Relaxed structures from a DFT study of GaEt3 adsorbed on hydroxylated wurtzite ZnO(0001), with 5.6 bridging OH per nm²

They can include metastable forms and reference structures, such as a clean host or a free molecule. Learned potentials proposed many of the starting structures, and made any amorphous part.

A slab (C6GaH27O54Zn48), relaxed in r2SCAN+rVV10 with the first 54 atoms held:
136
Lattice="11.174 0 0 -5.587 9.677 0 0 0 33" pbc="T T F"
H 0.863 1.576 5
H 6.45 1.576 5
H 0.863 4.802 5
H 6.45 4.801 5
H 0.863 8.027 5
H 6.45 8.027 5
O 0.86 1.577 5.964
O 6.447 1.577 5.964
O 3.672 3.197 5.997
O 9.259 3.197 5.997
O 0.86 4.803 5.964
O 6.447 4.803 5.964
O -1.915 6.423 5.997
O 3.672 6.423 5.997
O 0.86 8.028 5.964
O 6.447 8.029 5.964
O -1.915 9.648 5.997
O 3.672 9.649 5.997
Zn 4.475 1.585 6.592
Zn 10.062 1.585 6.592
Zn 1.898 3.19 6.626
Zn 7.486 3.19 6.626
Zn -1.112 4.81 6.592
Zn 4.475 4.81 6.592
Zn -3.688 6.416 6.626
Zn 1.899 6.416 6.626
Zn -1.112 8.036 6.592
Zn 4.475 8.036 6.592
Zn -3.688 9.642 6.626
Zn 1.898 9.642 6.626
O 4.606 1.587 8.586
O 10.193 1.587 8.586
O 1.752 3.179 8.559
O 7.339 3.179 8.559
O -0.981 4.812 8.586
O 4.606 4.812 8.586
O 1.752 6.405 8.559
O 7.339 6.405 8.559
O -0.981 8.038 8.586
O 4.606 8.038 8.586
O -3.836 9.63 8.559
O 1.752 9.63 8.559
Zn 3.638 3.2 9.166
Zn 9.225 3.2 9.166
Zn -1.949 6.425 9.166
Zn 3.638 6.425 9.166
Zn -1.949 9.651 9.166
Zn 3.638 9.651 9.166
Zn 0.864 1.565 9.272
Zn 6.451 1.565 9.272
Zn 0.864 4.791 9.272
Zn 6.451 4.79 9.272
Zn 0.864 8.016 9.272
Zn 6.451 8.016 9.272
O 9.197 3.223 11.119
O -1.98 6.435 11.108
O 3.621 6.387 11.147
O -2.006 9.644 11.139
O 3.598 9.662 11.142
O 0.81 1.558 11.207
O 3.646 3.183 11.168
O 0.874 4.804 11.213
O 6.49 4.845 11.212
O 0.879 7.981 11.242
O 6.445 8.055 11.202
O 6.472 1.552 11.261
Zn 4.559 1.53 11.741
Zn -1.044 4.837 11.744
Zn 4.556 8.035 11.708
Zn 10.099 1.618 11.799
Zn 1.755 3.155 11.798
Zn 4.62 4.814 11.763
Zn -1.05 8.023 11.758
Zn 7.397 3.234 11.883
Zn 1.816 6.373 11.935
Zn 7.4 6.478 11.918
Zn 1.801 9.578 11.901
Zn -3.834 9.652 11.935
O 4.466 8.03 13.632
O 9.956 1.698 13.73
O 4.696 4.723 13.741
O -1.002 4.9 13.656
O -1.057 8.059 13.673
O 4.58 1.516 13.756
O 1.798 3.1 13.762
O 7.325 3.221 13.844
O -3.764 6.633 13.846
O 1.698 0.053 13.888
Zn 3.661 3.165 14.023
O 1.88 6.274 13.962
O 1.756 9.517 13.967
Zn 6.466 1.554 14.146
Zn 0.775 4.663 14.395
Zn 3.805 6.36 14.381
Zn 0.732 7.849 14.436
Zn -2.02 9.593 14.423
Zn 3.7 9.661 14.37
Zn 0.606 1.602 14.591
Zn -1.942 3.39 14.558
Zn 6.559 4.994 14.613
Zn -1.89 6.421 14.577
Zn 6.25 8.107 14.557
O -0.087 3.273 15.689
O 8.303 4.857 15.743
O 5.358 6.427 15.71
O 5.262 9.646 15.707
O -0.332 6.984 15.91
H 5.954 2.335 16.019
H 2.387 1.954 16.229
H 4.012 3.965 16.286
O -1.607 9.417 16.307
H -1.141 8.569 16.436
H 7.146 0.085 16.626
H 0.041 3.253 16.642
H 2.343 4.455 16.614
H 0.012 6.439 16.623
H 8.236 1.478 16.732
H 8.321 4.842 16.703
H 5.266 6.438 16.667
H 5.174 9.639 16.664
C 3.172 3.827 16.984
C 7.314 1.037 17.145
C 6.095 1.954 17.052
C 2.806 2.357 17.166
Ga 4.34 1.137 17.621
H 6.284 2.873 17.622
H 2.004 2.254 17.907
H 3.51 4.275 17.923
H 7.524 0.787 18.188
H -2.731 8.319 18.7
C 4.301 0.14 19.34
H -0.428 9.135 19.381
H 2.131 0.017 19.514
C -2.586 9.03 19.518
H 4.436 0.837 20.174
H -2.619 8.465 20.456

A slab (C6GaH27O54Zn48), relaxed in r2SCAN+rVV10 with the first 54 atoms held:
136
Lattice="11.174 0 0 -5.587 9.677 0 0 0 33" pbc="T T F"
H 0.863 1.576 5
H 6.45 1.576 5
H 0.863 4.802 5
H 6.45 4.801 5
H 0.863 8.027 5
H 6.45 8.027 5
O 0.86 1.577 5.964
O 6.447 1.577 5.964
O 3.672 3.197 5.997
O 9.259 3.197 5.997
O 0.86 4.803 5.964
O 6.447 4.803 5.964
O -1.915 6.423 5.997
O 3.672 6.423 5.997
O 0.86 8.028 5.964
O 6.447 8.029 5.964
O -1.915 9.648 5.997
O 3.672 9.649 5.997
Zn 4.475 1.585 6.592
Zn 10.062 1.585 6.592
Zn 1.898 3.19 6.626
Zn 7.486 3.19 6.626
Zn -1.112 4.81 6.592
Zn 4.475 4.81 6.592
Zn -3.688 6.416 6.626
Zn 1.899 6.416 6.626
Zn -1.112 8.036 6.592
Zn 4.475 8.036 6.592
Zn -3.688 9.642 6.626
Zn 1.898 9.642 6.626
O 4.606 1.587 8.586
O 10.193 1.587 8.586
O 1.752 3.179 8.559
O 7.339 3.179 8.559
O -0.981 4.812 8.586
O 4.606 4.812 8.586
O 1.752 6.405 8.559
O 7.339 6.405 8.559
O -0.981 8.038 8.586
O 4.606 8.038 8.586
O -3.836 9.63 8.559
O 1.752 9.63 8.559
Zn 3.638 3.2 9.166
Zn 9.225 3.2 9.166
Zn -1.949 6.425 9.166
Zn 3.638 6.425 9.166
Zn -1.949 9.651 9.166
Zn 3.638 9.651 9.166
Zn 0.864 1.565 9.272
Zn 6.451 1.565 9.272
Zn 0.864 4.791 9.272
Zn 6.451 4.79 9.272
Zn 0.864 8.016 9.272
Zn 6.451 8.016 9.272
O 9.195 3.221 11.12
O -1.975 6.436 11.107
O 3.627 6.39 11.144
O -1.997 9.649 11.141
O 3.602 9.664 11.143
O 0.816 1.558 11.209
O 3.65 3.186 11.166
O 0.877 4.803 11.213
O 6.498 4.84 11.213
O 0.886 7.981 11.242
O 6.452 8.058 11.201
O 6.479 1.551 11.261
Zn 4.568 1.537 11.745
Zn -1.042 4.835 11.739
Zn 4.562 8.038 11.703
Zn 10.105 1.621 11.798
Zn 1.762 3.155 11.8
Zn 4.626 4.817 11.757
Zn -1.044 8.024 11.753
Zn 7.397 3.229 11.898
Zn 1.822 6.371 11.931
Zn 7.404 6.477 11.913
Zn 1.805 9.579 11.905
Zn -3.825 9.653 11.936
O 4.479 8.033 13.626
O 9.968 1.701 13.732
O 4.71 4.739 13.73
O -1.002 4.896 13.651
O -1.045 8.057 13.667
O 4.595 1.537 13.757
O 1.807 3.106 13.764
O -3.757 6.641 13.84
O 1.721 0.059 13.891
O 7.324 3.215 13.863
Zn 3.671 3.184 14.032
O 1.892 6.271 13.957
O 1.773 9.51 13.971
Zn 6.468 1.545 14.18
Zn 0.776 4.67 14.391
Zn 3.816 6.367 14.381
Zn 0.744 7.843 14.428
Zn -1.997 9.605 14.413
Zn 3.715 9.663 14.363
Zn 0.62 1.61 14.588
Zn -1.937 3.392 14.564
Zn 6.564 5.007 14.605
Zn -1.885 6.422 14.565
Zn 6.262 8.114 14.554
O -0.077 3.284 15.691
O 8.304 4.869 15.743
O 5.366 6.433 15.712
O 5.277 9.649 15.699
O -0.323 6.95 15.892
H 4.233 3.498 16.179
O -1.391 9.459 16.239
H 6.734 0.781 16.349
H 2.275 1.818 16.325
H 6.288 2.514 16.368
H 2.681 4.327 16.431
H -1.03 8.559 16.367
H 0.055 3.258 16.644
H -0.004 6.405 16.617
H 8.329 4.885 16.703
H 5.295 6.466 16.67
H 5.24 9.606 16.659
C 3.381 3.598 16.874
C 6.718 1.694 16.963
H 7.765 1.974 17.146
C 2.757 2.252 17.215
H -3.68 8.299 17.539
H 3.816 4.078 17.756
Ga 4.018 0.827 17.881
H 1.95 2.394 17.944
C 5.898 1.452 18.23
H -4.477 9.549 18.49
C -3.777 8.708 18.552
H 6.407 0.704 18.848
H 5.877 2.369 18.829
C -2.421 9.171 19.092
H -4.253 7.94 19.173
H -1.749 8.31 19.194
H -2.541 9.577 20.102

A slab (C6GaH27O54Zn48), relaxed in r2SCAN+rVV10 with the first 54 atoms held:
136
Lattice="11.174 0 0 -5.587 9.677 0 0 0 33" pbc="T T F"
H 0.863 1.576 5
H 6.45 1.576 5
H 0.863 4.802 5
H 6.45 4.801 5
H 0.863 8.027 5
H 6.45 8.027 5
O 0.86 1.577 5.964
O 6.447 1.577 5.964
O 3.672 3.197 5.997
O 9.259 3.197 5.997
O 0.86 4.803 5.964
O 6.447 4.803 5.964
O -1.915 6.423 5.997
O 3.672 6.423 5.997
O 0.86 8.028 5.964
O 6.447 8.029 5.964
O -1.915 9.648 5.997
O 3.672 9.649 5.997
Zn 4.475 1.585 6.592
Zn 10.062 1.585 6.592
Zn 1.898 3.19 6.626
Zn 7.486 3.19 6.626
Zn -1.112 4.81 6.592
Zn 4.475 4.81 6.592
Zn -3.688 6.416 6.626
Zn 1.899 6.416 6.626
Zn -1.112 8.036 6.592
Zn 4.475 8.036 6.592
Zn -3.688 9.642 6.626
Zn 1.898 9.642 6.626
O 4.606 1.587 8.586
O 10.193 1.587 8.586
O 1.752 3.179 8.559
O 7.339 3.179 8.559
O -0.981 4.812 8.586
O 4.606 4.812 8.586
O 1.752 6.405 8.559
O 7.339 6.405 8.559
O -0.981 8.038 8.586
O 4.606 8.038 8.586
O -3.836 9.63 8.559
O 1.752 9.63 8.559
Zn 3.638 3.2 9.166
Zn 9.225 3.2 9.166
Zn -1.949 6.425 9.166
Zn 3.638 6.425 9.166
Zn -1.949 9.651 9.166
Zn 3.638 9.651 9.166
Zn 0.864 1.565 9.272
Zn 6.451 1.565 9.272
Zn 0.864 4.791 9.272
Zn 6.451 4.79 9.272
Zn 0.864 8.016 9.272
Zn 6.451 8.016 9.272
O 3.61 3.188 11.121
O 9.198 3.213 11.128
O -2.003 6.431 11.126
O 3.595 6.412 11.131
O 3.569 9.648 11.141
O -2.021 9.651 11.117
O 0.867 1.56 11.217
O 6.485 1.577 11.237
O 0.888 4.782 11.234
O 6.477 4.819 11.224
O 0.897 8.02 11.246
O 6.454 8.014 11.227
Zn 4.56 1.564 11.686
Zn 10.136 1.582 11.701
Zn -1.031 4.834 11.702
Zn 4.569 4.802 11.698
Zn -1.039 8.048 11.673
Zn 4.549 8.037 11.706
Zn 1.804 3.147 11.908
Zn 7.387 3.213 11.915
Zn 1.797 6.39 11.926
Zn -3.826 9.626 11.947
Zn 7.374 6.425 11.975
Zn 1.774 9.643 11.972
O 4.561 1.534 13.607
O 10.085 1.605 13.627
O 4.548 4.784 13.626
O -1.018 4.902 13.642
O 4.469 8.04 13.633
O -1.037 8.104 13.588
O 1.849 3.103 13.893
O 7.435 3.257 13.902
O -3.866 9.62 13.925
O 1.805 6.33 13.966
O 7.403 6.441 13.969
O 1.728 9.646 14.05
Zn 3.758 3.151 14.329
Zn -1.848 3.26 14.314
Zn 3.733 6.392 14.341
Zn -1.971 9.664 14.344
Zn 0.769 4.675 14.408
Zn -1.862 6.508 14.371
Zn 0.723 7.946 14.429
Zn 3.683 9.669 14.361
Zn 6.315 1.675 14.47
Zn 0.66 1.554 14.603
Zn 6.295 4.83 14.586
Zn 6.231 8.033 14.606
O 5.392 3.13 15.644
O -0.269 3.292 15.649
O 5.299 6.418 15.697
O 5.227 9.674 15.711
O -0.466 6.952 15.817
H 2.463 1.915 16.097
O -1.034 9.651 16.071
H -0.863 8.703 16.243
H 5.305 2.95 16.588
H -0.307 3.266 16.61
H -0.234 6.438 16.596
H 10.704 0.013 16.666
H 5.225 6.433 16.656
H -2.957 7.747 16.843
H 7.014 1.178 16.87
C 2.493 1.998 17.199
H 3.511 3.934 17.224
H 1.758 4.081 17.225
H 1.535 1.583 17.54
C 2.593 3.47 17.599
H -4.217 8.671 17.648
Ga 3.961 0.748 17.791
C -3.348 8.03 17.829
C 6.924 0.954 17.942
H 1.344 9.54 18.022
H -3.717 7.107 18.296
H 7.837 1.325 18.423
C 5.648 1.552 18.539
H 5.682 2.649 18.472
H 2.609 3.584 18.686
C -2.286 8.75 18.664
H -1.437 8.078 18.841
H 5.631 1.352 19.617
H -2.691 8.98 19.655

A slab (C6GaH27O54Zn48), relaxed in r2SCAN+rVV10 with the first 54 atoms held:
136
Lattice="11.174 0 0 -5.587 9.677 0 0 0 33" pbc="T T F"
H 0.863 1.576 5
H 6.45 1.576 5
H 0.863 4.802 5
H 6.45 4.801 5
H 0.863 8.027 5
H 6.45 8.027 5
O 0.86 1.577 5.964
O 6.447 1.577 5.964
O 3.672 3.197 5.997
O 9.259 3.197 5.997
O 0.86 4.803 5.964
O 6.447 4.803 5.964
O -1.915 6.423 5.997
O 3.672 6.423 5.997
O 0.86 8.028 5.964
O 6.447 8.029 5.964
O -1.915 9.648 5.997
O 3.672 9.649 5.997
Zn 4.475 1.585 6.592
Zn 10.062 1.585 6.592
Zn 1.898 3.19 6.626
Zn 7.486 3.19 6.626
Zn -1.112 4.81 6.592
Zn 4.475 4.81 6.592
Zn -3.688 6.416 6.626
Zn 1.899 6.416 6.626
Zn -1.112 8.036 6.592
Zn 4.475 8.036 6.592
Zn -3.688 9.642 6.626
Zn 1.898 9.642 6.626
O 4.606 1.587 8.586
O 10.193 1.587 8.586
O 1.752 3.179 8.559
O 7.339 3.179 8.559
O -0.981 4.812 8.586
O 4.606 4.812 8.586
O 1.752 6.405 8.559
O 7.339 6.405 8.559
O -0.981 8.038 8.586
O 4.606 8.038 8.586
O -3.836 9.63 8.559
O 1.752 9.63 8.559
Zn 3.638 3.2 9.166
Zn 9.225 3.2 9.166
Zn -1.949 6.425 9.166
Zn 3.638 6.425 9.166
Zn -1.949 9.651 9.166
Zn 3.638 9.651 9.166
Zn 0.864 1.565 9.272
Zn 6.451 1.565 9.272
Zn 0.864 4.791 9.272
Zn 6.451 4.79 9.272
Zn 0.864 8.016 9.272
Zn 6.451 8.016 9.272
O 3.609 3.144 11.14
O 0.847 1.574 11.217
O 9.198 3.211 11.154
O 0.889 4.792 11.247
O 6.456 4.815 11.233
O 3.584 6.4 11.15
O -1.981 6.452 11.216
O 6.422 8.069 11.239
O -1.971 9.633 11.159
O 3.62 9.635 11.152
O 6.49 1.596 11.29
O 0.888 8.001 11.281
Zn 4.567 1.558 11.728
Zn 10.136 1.584 11.723
Zn -1.005 4.805 11.691
Zn 4.537 4.779 11.667
Zn 4.523 8.004 11.735
Zn 7.313 6.454 11.826
Zn -0.999 8.072 11.768
Zn 1.788 3.154 11.868
Zn 7.402 3.247 11.897
Zn 1.82 9.623 11.867
Zn -3.799 9.675 11.873
Zn 1.801 6.375 11.953
O 4.532 4.69 13.601
O 4.631 1.48 13.728
O 10.071 1.601 13.676
O -1.025 4.871 13.691
O 4.468 7.93 13.713
O -0.988 8.068 13.829
O 1.786 0.038 13.873
O 1.796 3.074 13.862
O 7.279 6.537 13.902
O 7.401 3.332 14.02
Zn -1.994 6.458 13.956
O 1.839 9.645 13.953
Zn 6.484 1.648 14.12
O 1.788 6.295 14.056
Zn 3.672 3.098 14.291
Zn -1.848 3.239 14.408
Zn 0.781 4.64 14.44
Zn 6.284 4.919 14.437
Zn 3.731 6.271 14.43
Zn 0.882 7.986 14.381
Zn 6.285 8.182 14.355
Zn 3.75 9.623 14.367
Zn -1.958 9.661 14.438
Zn 0.668 1.577 14.569
O -0.222 3.276 15.719
O 5.348 9.594 15.723
O 5.062 5.723 15.924
O 4.508 3.053 16.099
H -2.908 7.286 16.064
H 4.669 3.988 16.355
O 0.561 8.368 16.445
O 3.882 0.104 16.502
H -0.253 8.953 16.517
H 5.368 6.357 16.581
H 7.077 1.332 16.707
H -0.249 3.331 16.68
H 5.233 9.601 16.68
H 1.283 8.875 16.833
H -1.495 7.124 17.129
C -2.512 7.513 17.058
H -3.605 9.353 17.212
H 2.321 4.348 17.308
C -2.577 8.998 17.341
H 1.586 1.943 17.441
H 7.082 2.927 17.402
Ga 4.117 1.848 17.501
C 7.052 1.867 17.667
H -3.136 6.975 17.778
H 7.987 1.629 18.188
C 2.315 2.34 18.158
C 2.153 3.858 18.271
H -2.301 9.175 18.39
C 5.807 1.527 18.489
H 1.154 4.151 18.616
H 5.831 0.48 18.814
H 2.868 4.292 18.976
H 2.098 1.858 19.117
H 5.806 2.118 19.411

A slab (C6GaH27O54Zn48), relaxed in r2SCAN+rVV10 with the first 54 atoms held:
136
Lattice="11.174 0 0 -5.587 9.677 0 0 0 33" pbc="T T F"
H 0.863 1.576 5
H 6.45 1.576 5
H 0.863 4.802 5
H 6.45 4.801 5
H 0.863 8.027 5
H 6.45 8.027 5
O 0.86 1.577 5.964
O 6.447 1.577 5.964
O 3.672 3.197 5.997
O 9.259 3.197 5.997
O 0.86 4.803 5.964
O 6.447 4.803 5.964
O -1.915 6.423 5.997
O 3.672 6.423 5.997
O 0.86 8.028 5.964
O 6.447 8.029 5.964
O -1.915 9.648 5.997
O 3.672 9.649 5.997
Zn 4.475 1.585 6.592
Zn 10.062 1.585 6.592
Zn 1.898 3.19 6.626
Zn 7.486 3.19 6.626
Zn -1.112 4.81 6.592
Zn 4.475 4.81 6.592
Zn -3.688 6.416 6.626
Zn 1.899 6.416 6.626
Zn -1.112 8.036 6.592
Zn 4.475 8.036 6.592
Zn -3.688 9.642 6.626
Zn 1.898 9.642 6.626
O 4.606 1.587 8.586
O 10.193 1.587 8.586
O 1.752 3.179 8.559
O 7.339 3.179 8.559
O -0.981 4.812 8.586
O 4.606 4.812 8.586
O 1.752 6.405 8.559
O 7.339 6.405 8.559
O -0.981 8.038 8.586
O 4.606 8.038 8.586
O -3.836 9.63 8.559
O 1.752 9.63 8.559
Zn 3.638 3.2 9.166
Zn 9.225 3.2 9.166
Zn -1.949 6.425 9.166
Zn 3.638 6.425 9.166
Zn -1.949 9.651 9.166
Zn 3.638 9.651 9.166
Zn 0.864 1.565 9.272
Zn 6.451 1.565 9.272
Zn 0.864 4.791 9.272
Zn 6.451 4.79 9.272
Zn 0.864 8.016 9.272
Zn 6.451 8.016 9.272
O 3.591 0 11.135
O 3.626 3.25 11.127
O 9.179 3.163 11.138
O -1.998 6.449 11.14
O 3.627 6.362 11.127
O 3.589 9.615 11.135
O 6.473 1.535 11.23
O 0.865 1.585 11.232
O 0.818 4.802 11.197
O 6.509 4.803 11.236
O 0.865 8.016 11.232
O 6.476 8.064 11.232
Zn 4.557 1.618 11.689
Zn 10.127 1.551 11.727
Zn -1.08 4.807 11.71
Zn 4.557 7.997 11.683
Zn -1.048 8.062 11.723
Zn 1.796 3.225 11.843
Zn 4.627 4.805 11.823
Zn 1.796 6.377 11.845
Zn 7.363 3.162 11.94
Zn 1.794 9.608 11.945
Zn -3.791 9.673 11.944
Zn 7.364 6.44 11.953
O 4.535 1.721 13.609
O -1.182 4.807 13.645
O 4.536 7.897 13.602
O 10.106 1.456 13.678
O -1.073 8.155 13.673
O 1.782 3.307 13.799
O 4.759 4.803 13.778
O 1.784 6.301 13.803
O 7.374 3.015 13.916
O 7.367 6.581 13.94
O 1.804 0.112 13.986
O 1.802 9.495 13.988
Zn 9.269 3.124 14.344
Zn 3.741 0.118 14.399
Zn 6.313 1.455 14.443
Zn 0.75 1.746 14.376
Zn 3.659 3.286 14.368
Zn 3.664 6.329 14.358
Zn -1.909 6.487 14.355
Zn 0.744 7.863 14.374
Zn 6.311 8.156 14.436
Zn 3.739 9.494 14.401
Zn 0.619 4.805 14.5
Zn 6.495 4.793 14.723
O -0.257 3.112 15.622
O -0.267 6.507 15.618
O 5.069 0.666 15.872
O 5.074 8.946 15.87
O 3.744 3.352 16.334
O 3.804 6.285 16.314
C 7.331 4.75 16.534
H -2.856 5.236 16.477
H 5.379 0.064 16.555
H 4.247 2.582 16.635
H 8.181 2.726 16.557
H -0.276 3.153 16.583
H -0.264 6.494 16.58
H 4.308 7.06 16.601
H 5.382 9.552 16.55
H 1.028 4.752 17.027
C 7.505 3.358 17.149
H 6.557 2.815 17.206
H 6.745 5.383 17.207
Ga 3.517 4.834 17.558
H 1.464 7.105 17.889
C 1.579 4.931 17.956
H 7.922 3.387 18.164
H 1.305 4.116 18.635
C 1.177 6.282 18.552
H 5.673 4.234 18.834
H 0.1 6.367 18.751
C 4.793 4.836 19.067
H 5.16 5.859 19.209
H 1.678 6.465 19.506
H 3.796 3.296 20.252
C 4.137 4.33 20.355
H 3.26 4.924 20.626
H 4.822 4.358 21.208

A slab (H12O54Zn48), relaxed in r2SCAN+rVV10 with the first 54 atoms held:
114
Lattice="11.174 0 0 -5.587 9.677 0 0 0 29" pbc="T T F"
H 0.863 1.576 5
H 6.45 1.576 5
H 0.863 4.802 5
H 6.45 4.801 5
H 0.863 8.027 5
H 6.45 8.027 5
O 0.86 1.577 5.964
O 6.447 1.577 5.964
O 3.672 3.197 5.997
O 9.259 3.197 5.997
O 0.86 4.803 5.964
O 6.447 4.803 5.964
O -1.915 6.423 5.997
O 3.672 6.423 5.997
O 0.86 8.028 5.964
O 6.447 8.029 5.964
O -1.915 9.648 5.997
O 3.672 9.649 5.997
Zn 4.475 1.585 6.592
Zn 10.062 1.585 6.592
Zn 1.898 3.19 6.626
Zn 7.486 3.19 6.626
Zn -1.112 4.81 6.592
Zn 4.475 4.81 6.592
Zn -3.688 6.416 6.626
Zn 1.899 6.416 6.626
Zn -1.112 8.036 6.592
Zn 4.475 8.036 6.592
Zn -3.688 9.642 6.626
Zn 1.898 9.642 6.626
O 4.606 1.587 8.586
O 10.193 1.587 8.586
O 1.752 3.179 8.559
O 7.339 3.179 8.559
O -0.981 4.812 8.586
O 4.606 4.812 8.586
O 1.752 6.405 8.559
O 7.339 6.405 8.559
O -0.981 8.038 8.586
O 4.606 8.038 8.586
O -3.836 9.63 8.559
O 1.752 9.63 8.559
Zn 3.638 3.2 9.166
Zn 9.225 3.2 9.166
Zn -1.949 6.425 9.166
Zn 3.638 6.425 9.166
Zn -1.949 9.651 9.166
Zn 3.638 9.651 9.166
Zn 0.864 1.565 9.272
Zn 6.451 1.565 9.272
Zn 0.864 4.791 9.272
Zn 6.451 4.79 9.272
Zn 0.864 8.016 9.272
Zn 6.451 8.016 9.272
O 9.159 3.205 11.129
O -1.972 6.44 11.117
O 3.641 6.398 11.133
O -1.997 9.623 11.138
O 3.59 9.66 11.139
O 6.486 1.548 11.227
O 0.835 1.552 11.226
O 3.598 3.222 11.156
O 0.856 4.809 11.202
O 6.509 4.8 11.225
O 0.87 7.994 11.249
O 6.471 8.07 11.208
Zn 4.568 1.558 11.623
Zn -1.057 4.814 11.727
Zn 4.63 4.821 11.737
Zn 4.571 8.048 11.681
Zn 10.105 1.614 11.769
Zn 1.713 3.181 11.848
Zn -1.045 8.02 11.794
Zn 1.822 6.373 11.897
Zn 7.393 6.458 11.89
Zn 1.79 9.601 11.928
Zn 7.371 3.173 11.982
Zn -3.799 9.656 11.978
O 4.54 1.614 13.558
O -1.037 4.841 13.635
O 4.534 8.047 13.605
O 10.007 1.677 13.703
O 4.717 4.742 13.722
O -1.052 8.037 13.748
O 1.742 3.186 13.835
O -3.778 6.601 13.824
Zn 3.619 3.219 13.913
O 1.937 6.285 13.878
O 1.816 0.06 13.971
O 7.277 3.095 13.963
O 1.784 9.502 13.966
Zn 3.833 6.387 14.332
Zn 3.715 9.657 14.318
Zn 3.731 0.024 14.398
Zn 6.304 1.46 14.432
Zn 0.791 7.832 14.397
Zn 9.222 3.334 14.538
Zn -1.906 6.372 14.51
Zn 6.292 8.106 14.534
Zn 0.631 1.615 14.583
Zn 0.703 4.778 14.554
Zn 6.555 4.953 14.597
O -0.131 3.202 15.743
O 8.301 4.878 15.743
O 5.357 6.424 15.71
O -0.044 6.487 15.724
O 5.278 9.633 15.696
O 5.082 0.598 15.824
H -0.188 9.673 16.502
H -0.166 3.22 16.703
H 8.319 4.892 16.703
H -0.018 6.49 16.684
H 5.239 6.457 16.662
H 5.178 9.617 16.651
